Relaxed crystal structures

TmNi2B2 (C2/c), relaxed in PBE:
{"group": "C2/c", "cell": {"a": 9.012, "b": 5.844, "c": 6.343, "beta": 133.25}, "sites": [["Tm", "4e", 0, 0.1083, 0.25], ["Ni", "8f", 0.3748, 0.1158, -0.0134], ["B", "8f", 0.3196, 0.144, 0.2529]]}

TmNi2B2 (C2/c), no spin, relaxed in PBE:
{"group": "C2/c", "cell": {"a": 8.356, "b": 5.189, "c": 6.936, "beta": 127.65}, "sites": [["Tm", "4e", 0, 0.1324, 0.25], ["Ni", "8f", 0.3225, 0.1553, 0.2004], ["B", "8f", 0.1032, 0.4244, 0.0226]]}

TmNi2Si2 (I4/mmm), relaxed in PBE:
{"group": "I4/mmm", "cell": {"a": 3.94, "c": 9.493}, "sites": [["Tm", "2a", 0, 0, 0], ["Ni", "4d", 0, 0.5, 0.25], ["Si", "4e", 0, 0, 0.3741]]}

TmCoNi3B4 (Pmn21), relaxed in PBE:
{"group": "Pmn2_1", "cell": {"a": 5.015, "b": 6.996, "c": 5.019}, "sites": [["Tm", "2a", 0, 0.2496, 0], ["Co", "2a", 0, 0.8862, 0.2463], ["Ni", "2a", 0, 0.8847, 0.747], ["Ni", "4b", 0.2513, 0.615, 0.0018], ["B", "2a", 0, 0.5963, 0.3322], ["B", "2a", 0, 0.5878, 0.6755], ["B", "4b", 0.3257, 0.9118, -0.0004]]}

TmNi3RuB4 (Pmn21), relaxed in PBE:
{"group": "Pmn2_1", "cell": {"a": 5.05, "b": 7.147, "c": 5.153}, "sites": [["Tm", "2a", 0, 0.2568, 0], ["Ru", "2a", 0, 0.8787, 0.2517], ["Ni", "2a", 0, 0.8931, 0.7545], ["Ni", "4b", 0.2512, 0.6097, -0.0081], ["B", "2a", 0, 0.5823, 0.3173], ["B", "2a", 0, 0.6003, 0.6564], ["B", "4b", 0.3274, 0.9027, 0.0029]]}

TmCoNi3B4 (Pmm2), no spin, relaxed in PBE:
{"group": "Pmm2", "cell": {"a": 5.014, "b": 5.023, "c": 6.989}, "sites": [["Tm", "1a", 0, 0, 0.5], ["Tm", "1d", 0.5, 0.5, 0.0006], ["Co", "2g", 0, 0.2471, 0.1355], ["Ni", "2e", 0.2504, 0, 0.865], ["Ni", "2f", 0.2482, 0.5, 0.6352], ["Ni", "2h", 0.5, 0.2486, 0.3646], ["B", "2g", 0, 0.3281, 0.8446], ["B", "2e", 0.3249, 0, 0.1594], ["B", "2f", 0.1724, 0.5, 0.3355], ["B", "2h", 0.5, 0.1713, 0.6602]]}

TmFeNi3B4 (Pmm2), relaxed in PBE:
{"group": "Pmm2", "cell": {"a": 4.997, "b": 5.061, "c": 6.974}, "sites": [["Tm", "1a", 0, 0, 0.5], ["Tm", "1d", 0.5, 0.5, -0.0007], ["Fe", "2g", 0, 0.242, 0.1324], ["Ni", "2e", 0.2498, 0, 0.8639], ["Ni", "2f", 0.2484, 0.5, 0.6347], ["Ni", "2h", 0.5, 0.2485, 0.3623], ["B", "2g", 0, 0.3291, 0.8473], ["B", "2e", 0.3229, 0, 0.1586], ["B", "2f", 0.172, 0.5, 0.3303], ["B", "2h", 0.5, 0.1704, 0.6579]]}

TmNi4B4 (P42/n), relaxed in PBE:
{"group": "P4_2/n", "origin": 2, "cell": {"a": 7.024, "c": 3.81}, "sites": [["Tm", "2a", 0.25, 0.25, 0.25], ["Ni", "8g", 0.6394, 0.1051, 0.1395], ["B", "8g", 0.5463, 0.0825, 0.6427]]}

TmCoNi3B4 (C2), no spin, relaxed in PBE:
{"group": "C2", "cell": {"a": 7.105, "b": 7.073, "c": 7.003, "beta": 90.83}, "sites": [["Tm", "2b", 0, -0.0134, 0.5], ["Tm", "2a", 0, 0.5, 0], ["Co", "4c", 0.8838, 0.1236, 0.1384], ["Ni", "4c", 0.1331, 0.8738, 0.1327], ["Ni", "4c", 0.8798, 0.3603, 0.6374], ["Ni", "4c", 0.129, 0.6148, 0.6336], ["B", "4c", 0.8303, 0.1654, 0.8518], ["B", "4c", 0.1586, 0.8404, 0.8332], ["B", "4c", 0.8333, 0.3221, 0.3434], ["B", "4c", 0.1619, 0.65, 0.3343]]}

TmCoNi3B4 (P21/m), no spin, relaxed in PBE:
{"group": "P2_1/m", "cell": {"a": 5.02, "b": 5.008, "c": 6.999, "beta": 89.64}, "sites": [["Tm", "2e", 0.743, 0.25, 0.2485], ["Co", "2e", 0.9969, 0.25, 0.8884], ["Ni", "2e", 0.4969, 0.25, 0.8816], ["Ni", "4f", 0.7632, 0.5015, 0.614], ["B", "2e", 0.0936, 0.25, 0.6032], ["B", "2e", 0.4359, 0.25, 0.5817], ["B", "4f", 0.7564, 0.5762, 0.9107]]}

TmNi3IrB4 (Pmn21), relaxed in PBE:
{"group": "Pmn2_1", "cell": {"a": 5.101, "b": 7.165, "c": 5.143}, "sites": [["Tm", "2a", 0, 0.2572, 0], ["Ir", "2a", 0, 0.8829, 0.2529], ["Ni", "2a", 0, 0.8866, 0.7522], ["Ni", "4b", 0.2513, 0.6088, 0.9948], ["B", "2a", 0, 0.5839, 0.3253], ["B", "2a", 0, 0.5912, 0.6688], ["B", "4b", 0.3303, 0.9004, 0.0036]]}
